Relaxed structures from a DFT study of a single Cu adatom on one layer of pseudomorphic Pt on W(110)

They can include metastable forms and reference structures, such as a clean host or a free molecule. Learned potentials proposed many of the starting structures, and made any amorphous part.

A clean slab (Pt16W48), relaxed in r2SCAN+rVV10 with the first 32 atoms held:
64
Lattice="10.9521 0 0 -3.6507 10.3257 0 0 0 22.2" pbc="T T F"
W 0 0 2
W 2.738 0 2
W 5.476 0 2
W 8.215 0 2
W -0.912 2.582 2
W 1.826 2.582 2
W 4.564 2.582 2
W 7.302 2.582 2
W -1.825 5.163 2
W 0.913 5.163 2
W 3.651 5.163 2
W 6.389 5.163 2
W -2.738 7.745 2
W 0 7.745 2
W 2.738 7.745 2
W 5.476 7.745 2
W 0.913 1.291 4.236
W 3.651 1.291 4.236
W 6.389 1.291 4.236
W 9.127 1.291 4.236
W 0 3.873 4.236
W 2.738 3.873 4.236
W 5.476 3.873 4.236
W 8.215 3.873 4.236
W -0.912 6.454 4.236
W 1.826 6.454 4.236
W 4.564 6.454 4.236
W 7.302 6.454 4.236
W -1.825 9.036 4.236
W 0.913 9.036 4.236
W 3.651 9.036 4.236
W 6.389 9.036 4.236
W 2.714 0.018 6.462
W 5.452 0.018 6.462
W 8.19 0.018 6.462
W 10.928 0.018 6.462
W 1.802 2.599 6.462
W 4.54 2.599 6.462
W 7.278 2.599 6.462
W 10.016 2.599 6.462
W 0.889 5.18 6.462
W 3.627 5.18 6.462
W 6.365 5.18 6.462
W 9.103 5.18 6.462
W -0.024 7.762 6.462
W 2.714 7.762 6.462
W 5.452 7.762 6.462
W 8.19 7.762 6.462
Pt 1.34 0.989 8.541
Pt 4.078 0.989 8.541
Pt 6.816 0.989 8.541
Pt 9.554 0.989 8.541
Pt 0.427 3.571 8.541
Pt 3.165 3.571 8.541
Pt 5.903 3.571 8.541
Pt 8.641 3.571 8.541
Pt -0.485 6.152 8.541
Pt 2.253 6.152 8.541
Pt 4.991 6.152 8.541
Pt 7.729 6.152 8.541
Pt -1.398 8.734 8.541
Pt 1.34 8.734 8.541
Pt 4.078 8.734 8.541
Pt 6.816 8.734 8.541

A clean slab (Pt16W48), relaxed in PBEsol with the first 32 atoms held:
64
Lattice="10.9275 0 0 -3.6425 10.3025 0 0 0 22.1501" pbc="T T F"
W 0 0.001 1.995
W 2.732 0.001 1.995
W 5.464 0.001 1.995
W 8.196 0.001 1.995
W -0.91 2.576 1.995
W 1.822 2.576 1.995
W 4.553 2.576 1.995
W 7.285 2.576 1.995
W -1.821 5.152 1.995
W 0.911 5.152 1.995
W 3.643 5.152 1.995
W 6.375 5.152 1.995
W -2.732 7.727 1.995
W 0 7.727 1.995
W 2.732 7.727 1.995
W 5.464 7.727 1.995
W 0.911 1.288 4.226
W 3.643 1.288 4.226
W 6.375 1.288 4.226
W 9.107 1.288 4.226
W 0 3.864 4.226
W 2.732 3.864 4.226
W 5.464 3.864 4.226
W 8.196 3.864 4.226
W -0.91 6.44 4.226
W 1.822 6.44 4.226
W 4.553 6.44 4.226
W 7.285 6.44 4.226
W -1.821 9.015 4.226
W 0.911 9.015 4.226
W 3.643 9.015 4.226
W 6.375 9.015 4.226
W 2.706 0.019 6.447
W 5.437 0.019 6.447
W 8.169 0.019 6.447
W 10.901 0.019 6.447
W 1.795 2.595 6.447
W 4.527 2.595 6.447
W 7.259 2.595 6.447
W 9.99 2.595 6.447
W 0.884 5.171 6.447
W 3.616 5.171 6.447
W 6.348 5.171 6.447
W 9.08 5.171 6.447
W -0.026 7.746 6.447
W 2.705 7.746 6.447
W 5.437 7.746 6.447
W 8.169 7.746 6.447
Pt 1.34 0.985 8.523
Pt 4.072 0.985 8.523
Pt 6.804 0.985 8.523
Pt 9.536 0.985 8.523
Pt 0.43 3.561 8.523
Pt 3.161 3.561 8.523
Pt 5.893 3.561 8.523
Pt 8.625 3.561 8.523
Pt -0.481 6.136 8.523
Pt 2.251 6.136 8.523
Pt 4.983 6.136 8.523
Pt 7.715 6.136 8.523
Pt -1.392 8.712 8.523
Pt 1.34 8.712 8.523
Pt 4.072 8.712 8.523
Pt 6.804 8.712 8.523

A clean slab (Pt16W48), relaxed in RPBE with the first 32 atoms held:
64
Lattice="11.0765 0 0 -3.6922 10.443 0 0 0 22.4522" pbc="T T F"
W 0 0.001 2.023
W 2.77 0.001 2.023
W 5.539 0.001 2.023
W 8.308 0.001 2.023
W -0.923 2.611 2.023
W 1.847 2.611 2.023
W 4.616 2.611 2.023
W 7.385 2.611 2.023
W -1.846 5.222 2.023
W 0.924 5.222 2.023
W 3.693 5.222 2.023
W 6.462 5.222 2.023
W -2.769 7.833 2.023
W 0 7.833 2.023
W 2.769 7.833 2.023
W 5.539 7.833 2.023
W 0.923 1.306 4.284
W 3.693 1.306 4.284
W 6.462 1.306 4.284
W 9.231 1.306 4.284
W 0 3.917 4.284
W 2.769 3.917 4.284
W 5.539 3.917 4.284
W 8.308 3.917 4.284
W -0.923 6.527 4.284
W 1.846 6.527 4.284
W 4.616 6.527 4.284
W 7.385 6.527 4.284
W -1.846 9.138 4.284
W 0.923 9.138 4.284
W 3.693 9.138 4.284
W 6.462 9.138 4.284
W 2.743 0.019 6.533
W 5.512 0.019 6.533
W 8.282 0.019 6.533
W 11.051 0.019 6.533
W 1.82 2.63 6.533
W 4.589 2.63 6.533
W 7.359 2.63 6.533
W 10.128 2.63 6.533
W 0.897 5.24 6.533
W 3.667 5.24 6.533
W 6.436 5.24 6.533
W 9.205 5.24 6.533
W -0.026 7.851 6.533
W 2.743 7.851 6.533
W 5.513 7.851 6.533
W 8.282 7.851 6.533
Pt 1.363 0.995 8.647
Pt 4.133 0.995 8.647
Pt 6.902 0.995 8.647
Pt 9.671 0.995 8.647
Pt 0.44 3.606 8.647
Pt 3.21 3.606 8.647
Pt 5.979 3.606 8.647
Pt 8.748 3.606 8.647
Pt -0.483 6.216 8.647
Pt 2.287 6.216 8.647
Pt 5.056 6.216 8.647
Pt 7.825 6.216 8.647
Pt -1.406 8.827 8.647
Pt 1.363 8.827 8.647
Pt 4.133 8.827 8.647
Pt 6.902 8.827 8.647
